Relaxed point defects in Ag2HgGeSeS3 (Cm)

Each is one defect in a periodic cell, named by the atoms that it adds and removes. Nearby atoms may have rearranged, and its site needn't be the most stable one. Unless it was free, the lattice is the bulk crystal's, which may come from another functional.

Fe in place of one Ag atom (Ag11FeGe6Hg6S18Se6, charge +1, atomic moments summing to 3.7 μB), loosely relaxed in r2SCAN:
48
Lattice="-8.0714 3.9876 5.8856 8.1866 -3.9876 5.8983 8.129 7.9752 0.0064" pbc="T T T"
S 1.896 2.179 1.365
S 6.188 6.168 1.461
Ge 1.918 4.001 2.796
Ge 6.121 7.946 2.815
Hg 1.926 -0.088 2.854
Hg 5.955 3.991 2.88
S 0.134 3.998 4.136
S 8.268 3.971 4.15
S 4.284 7.983 4.086
S 4.201 0.003 4.168
Se 3.743 3.966 4.325
Se 7.904 -0.052 4.433
Se -4.259 3.907 4.374
Se -0.228 7.961 4.383
Se 7.908 7.983 4.379
Se 11.887 4.023 4.455
Ag 0.151 10.172 5.821
Fe 8.202 -2.071 5.868
Ag 4.19 1.833 5.89
Ag 12.385 1.803 5.88
Ag 0.163 2.198 5.891
Ag 8.314 2.193 5.892
Ag 0.14 5.772 5.939
Ag 8.274 5.774 5.901
Ag -3.956 6.036 5.947
Ag 4.245 6.176 5.859
Ag 4.252 9.673 5.931
Ag 4.213 -1.745 5.981
S 6.326 -2.213 7.283
S 10.293 1.79 7.348
S 6.203 2.261 7.335
S 2.143 9.707 7.339
S 2.14 1.819 7.408
S -1.895 2.165 7.405
S -1.925 5.728 7.425
S 6.211 5.807 7.42
S 2.161 6.174 7.39
S 10.229 6.246 7.429
Hg 6.058 0.089 8.738
Ge 2.076 0.058 8.787
Ge -2.049 3.935 8.771
Hg 2.062 4.018 8.799
Ge 6.115 4 8.767
Hg 10.12 3.988 8.768
Ge 2.03 7.961 8.757
Hg 5.962 7.971 8.819
S 4.332 3.927 10.114
S 0.255 0.177 10.183

Fe in place of one Ag atom (Ag11FeGe6Hg6S18Se6, charge +3, atomic moments summing to 3.7 μB), loosely relaxed in r2SCAN:
48
Lattice="-8.0714 3.9876 5.8856 8.1866 -3.9876 5.8983 8.129 7.9752 0.0064" pbc="T T T"
S 1.895 2.184 1.332
S 6.162 6.14 1.453
Ge 1.924 4.011 2.796
Ge 6.123 7.925 2.801
Hg 1.941 -0.128 2.888
Hg 5.988 3.965 2.914
S 0.143 3.984 4.145
S 4.302 7.975 4.091
S 4.203 0.014 4.185
S 8.286 3.967 4.171
Se 3.754 3.971 4.315
Se 7.921 -0.071 4.442
Se -4.232 3.91 4.379
Se -0.221 7.985 4.381
Se 7.915 7.992 4.366
Se 11.884 4.011 4.45
Fe 8.203 -2.082 5.859
Ag 4.182 1.846 5.904
Ag 12.327 1.806 5.915
Ag 0.163 2.185 5.896
Ag 8.286 2.17 5.902
Ag 0.108 5.79 5.906
Ag 8.272 5.788 5.9
Ag -3.937 6.051 5.94
Ag 4.203 6.171 5.874
Ag 4.244 9.68 5.925
Ag 0.134 10.189 5.86
Ag 4.207 -1.763 5.963
S 6.328 -2.209 7.256
S 6.193 2.266 7.328
S 2.141 9.709 7.326
S 2.128 1.816 7.403
S 10.262 1.812 7.357
S -1.899 2.155 7.393
S -1.922 5.721 7.425
S 6.204 5.816 7.394
S 2.127 6.167 7.379
S 10.231 6.246 7.424
Ge 2.029 7.96 8.75
Ge 2.109 0.054 8.786
Hg 6.083 0.128 8.769
Ge -2.067 3.922 8.757
Hg 2.135 4.019 8.777
Ge 6.129 4.015 8.757
Hg 10.138 4.017 8.801
Hg 5.923 7.958 8.785
S 4.356 3.945 10.127
S 0.261 0.179 10.192

Fe in place of one Ag atom (Ag11FeGe6Hg6S18Se6, charge -1, atomic moments summing to 2.2 μB), loosely relaxed in r2SCAN:
48
Lattice="-8.0714 3.9876 5.8856 8.1866 -3.9876 5.8983 8.129 7.9752 0.0064" pbc="T T T"
S 1.865 2.091 1.183
S 6.182 6.182 1.475
Hg 1.902 0.056 2.778
Ge 1.958 3.903 2.788
Ge 6.093 8.002 2.82
Hg 5.974 4.021 2.921
S 4.18 0.009 4.14
S 0.134 4.018 4.147
S 4.238 7.961 4.124
S 8.29 3.959 4.165
Se -4.251 3.937 4.34
Se 3.821 4.026 4.393
Se 11.904 3.998 4.447
Se -0.241 7.968 4.392
Se 7.926 7.95 4.378
Se 7.894 -0.048 4.465
Fe 8.183 -2.083 5.798
Ag 0.139 2.181 5.846
Ag 4.21 -1.75 5.944
Ag 4.166 1.843 5.867
Ag 12.357 1.791 5.947
Ag 8.269 2.183 5.931
Ag 0.134 5.777 5.941
Ag 8.281 5.762 5.915
Ag -3.932 6.073 5.921
Ag 4.245 6.208 5.939
Ag 4.249 9.711 5.905
Ag 0.173 10.144 5.882
S 6.36 -2.196 7.161
S 2.12 1.818 7.394
S 10.266 1.778 7.373
S -1.906 2.18 7.403
S 6.171 2.241 7.365
S -1.931 5.766 7.421
S 6.231 5.812 7.441
S 2.146 6.168 7.405
S 10.248 6.238 7.419
S 2.163 9.714 7.369
Hg 6.1 -0.054 8.691
Ge 2.058 0.052 8.78
Ge -2.04 3.963 8.774
Hg 2.012 3.989 8.843
Ge 6.115 3.993 8.769
Hg 10.127 3.965 8.777
Ge 2.042 7.962 8.76
Hg 6.054 8.001 8.89
S 4.321 3.967 10.102
S 0.265 0.132 10.214

Fe in place of one Ag atom (Ag11FeGe6Hg6S18Se6, charge -3, atomic moments summing to 2.2 μB), loosely relaxed in r2SCAN:
48
Lattice="-8.0714 3.9876 5.8856 8.1866 -3.9876 5.8983 8.129 7.9752 0.0064" pbc="T T T"
S 1.837 2.114 1.139
S 6.162 6.219 1.523
Hg 1.851 0.108 2.757
Ge 1.97 3.864 2.821
Hg 5.9 4.023 2.856
Ge 6.053 8.06 2.875
S 4.181 0.046 4.101
S 8.257 3.934 4.11
S 0.134 4.013 4.154
S 4.198 7.878 4.22
Se 11.905 3.949 4.424
Se -4.192 3.986 4.391
Se 3.825 4.022 4.445
Se 7.924 7.929 4.437
Se -0.173 7.964 4.366
Se 7.994 -0.03 4.485
Fe 8.149 -2.021 5.818
Ag 4.261 -1.741 5.83
Ag 4.216 9.766 5.841
Ag 4.2 1.805 5.888
Ag 0.149 2.175 5.858
Ag 8.269 2.235 5.936
Ag 8.339 5.703 5.884
Ag 0.106 5.786 5.919
Ag -3.945 6.155 5.894
Ag 0.173 10.085 5.939
Ag 12.369 1.771 5.975
Ag 4.299 6.141 6.037
S 6.344 -2.069 7.168
S 2.138 1.829 7.346
S 10.352 6.065 7.294
S 10.256 1.717 7.373
S -1.929 2.155 7.382
S 6.197 2.245 7.389
S -1.948 5.779 7.396
S 2.129 6.198 7.376
S 2.175 9.734 7.396
S 6.309 5.823 7.464
Hg 6.061 -0.055 8.735
Hg 2.021 3.943 8.716
Hg 10.204 3.953 8.691
Ge 1.954 -0.048 8.807
Ge -2 3.965 8.769
Ge 6.156 4.005 8.775
Ge 2.038 7.963 8.757
Hg 6.064 8.051 8.903
S 4.329 4.016 10.059
S 0.005 0.157 10.423

Fe in place of one Ag atom (Ag11FeGe6Hg6S18Se6, charge -2, atomic moments summing to 2.9 μB), loosely relaxed in r2SCAN:
48
Lattice="-8.0714 3.9876 5.8856 8.1866 -3.9876 5.8983 8.129 7.9752 0.0064" pbc="T T T"
S 1.823 1.856 0.922
S 6.206 6.169 1.484
Hg 1.852 0.077 2.662
Ge 2.092 3.774 2.832
Ge 6.1 7.997 2.807
Ge 6.012 0.02 2.899
Hg 5.918 4.031 2.984
S 4.142 0.009 4.124
S 4.238 7.99 4.076
S 8.292 3.938 4.172
S 0.161 4.038 4.212
Se -4.217 3.922 4.271
Se 7.926 7.941 4.37
Se -0.228 7.983 4.411
Se 7.86 -0.064 4.494
Se 11.901 3.977 4.46
Se 3.957 4.192 4.608
Fe 8.077 -2.164 5.69
Ag 4.15 1.88 5.8
Ag 0.144 2.168 5.845
Ag 4.218 -1.742 5.932
Ag 8.248 5.746 5.905
Ag -3.912 6.049 5.913
Ag 4.263 9.721 5.884
Ag 0.19 10.189 5.881
Ag 12.32 1.776 6.032
Ag 8.278 2.191 5.989
Ag 0.153 5.793 5.965
Ag 4.269 6.392 6.034
S 6.338 -2.198 7.174
S 2.134 1.844 7.387
S 10.252 1.787 7.44
S -1.916 2.221 7.405
S 6.149 2.222 7.393
S -1.943 5.819 7.436
S 2.154 6.141 7.445
S 10.241 6.285 7.375
S 2.173 9.664 7.364
S 6.256 5.799 7.486
Hg 6.219 -0.05 8.744
Hg 10.085 3.986 8.685
Ge 2.066 0.064 8.754
Ge 6.12 3.975 8.797
Ge 2.04 7.942 8.775
Hg 5.98 8.023 8.833
Hg 2.022 3.959 8.897
S 0.206 0.057 10.07
S 4.326 3.984 10.139

Fe in place of one Ag atom (Ag11FeGe6Hg6S18Se6, atomic moments summing to 2.9 μB), loosely relaxed in r2SCAN:
48
Lattice="-8.0714 3.9876 5.8856 8.1866 -3.9876 5.8983 8.129 7.9752 0.0064" pbc="T T T"
S 1.91 2.176 1.31
S 6.18 6.182 1.469
Hg 1.926 -0.015 2.81
Ge 1.929 3.957 2.785
Ge 6.105 7.976 2.818
Hg 5.959 3.997 2.877
S 0.136 3.997 4.126
S 8.278 3.965 4.147
S 4.264 7.984 4.096
S 4.198 0 4.15
Se 3.755 3.976 4.331
Se -4.257 3.916 4.351
Se 11.901 4.02 4.441
Se -0.233 7.941 4.375
Se 7.909 7.983 4.37
Se 7.903 -0.038 4.486
Ag 0.149 10.127 5.833
Fe 8.201 -2.041 5.865
Ag 4.172 1.818 5.879
Ag 12.381 1.805 5.888
Ag 0.158 2.2 5.886
Ag 8.303 2.202 5.911
Ag 0.158 5.758 5.943
Ag 8.258 5.776 5.894
Ag -3.93 6.049 5.92
Ag 4.249 6.194 5.876
Ag 4.247 9.697 5.928
Ag 4.193 -1.74 5.971
S 6.323 -2.227 7.242
S 6.189 2.251 7.338
S 2.141 9.71 7.347
S 2.138 1.819 7.407
S 10.292 1.773 7.355
S -1.901 2.17 7.403
S -1.918 5.745 7.413
S 6.211 5.812 7.435
S 2.171 6.161 7.403
S 10.218 6.236 7.425
Hg 6.064 0.019 8.694
Ge 2.038 0.053 8.797
Ge -2.022 3.95 8.779
Hg 2.003 3.997 8.847
Ge 6.109 3.993 8.761
Hg 10.121 3.98 8.764
Ge 2.04 7.96 8.752
Hg 6.059 7.992 8.89
S 4.324 3.941 10.101
S 0.262 0.165 10.253

Fe in place of one Ag atom (Ag11FeGe6Hg6S18Se6, charge +2, atomic moments summing to 4.5 μB), loosely relaxed in r2SCAN:
48
Lattice="-8.0714 3.9876 5.8856 8.1866 -3.9876 5.8983 8.129 7.9752 0.0064" pbc="T T T"
S 1.881 2.189 1.343
S 6.183 6.157 1.452
Ge 1.913 4.031 2.802
Ge 6.13 7.917 2.813
Hg 1.931 -0.136 2.88
Hg 5.964 3.985 2.894
S 0.13 3.991 4.138
S 4.294 7.985 4.078
S 4.202 0.013 4.178
S 8.265 3.962 4.157
Se 3.746 3.959 4.317
Se -4.244 3.897 4.378
Se -0.219 7.983 4.39
Se 7.916 7.999 4.374
Se 7.912 -0.078 4.458
Se 11.879 4.022 4.465
Ag 0.145 10.195 5.833
Fe 8.2 -2.083 5.863
Ag 4.181 1.84 5.908
Ag 12.37 1.803 5.886
Ag 0.16 2.195 5.896
Ag 8.315 2.183 5.892
Ag 0.127 5.779 5.923
Ag 8.275 5.783 5.889
Ag 4.233 6.17 5.851
Ag 4.255 9.667 5.932
Ag 4.209 -1.745 5.978
Ag -3.956 6.027 5.952
S 6.333 -2.212 7.265
S 10.288 1.801 7.347
S 6.202 2.271 7.329
S 2.146 9.7 7.329
S 2.127 1.823 7.414
S -1.891 2.152 7.407
S -1.926 5.719 7.43
S 6.212 5.803 7.405
S 2.146 6.177 7.386
S 10.229 6.253 7.425
Ge 2.103 0.062 8.785
Hg 6.07 0.138 8.76
Ge -2.067 3.921 8.761
Hg 2.125 4.029 8.779
Ge 6.124 4.005 8.768
Hg 10.126 3.998 8.78
Ge 2.024 7.963 8.761
Hg 5.902 7.952 8.778
S 4.347 3.924 10.128
S 0.253 0.194 10.186
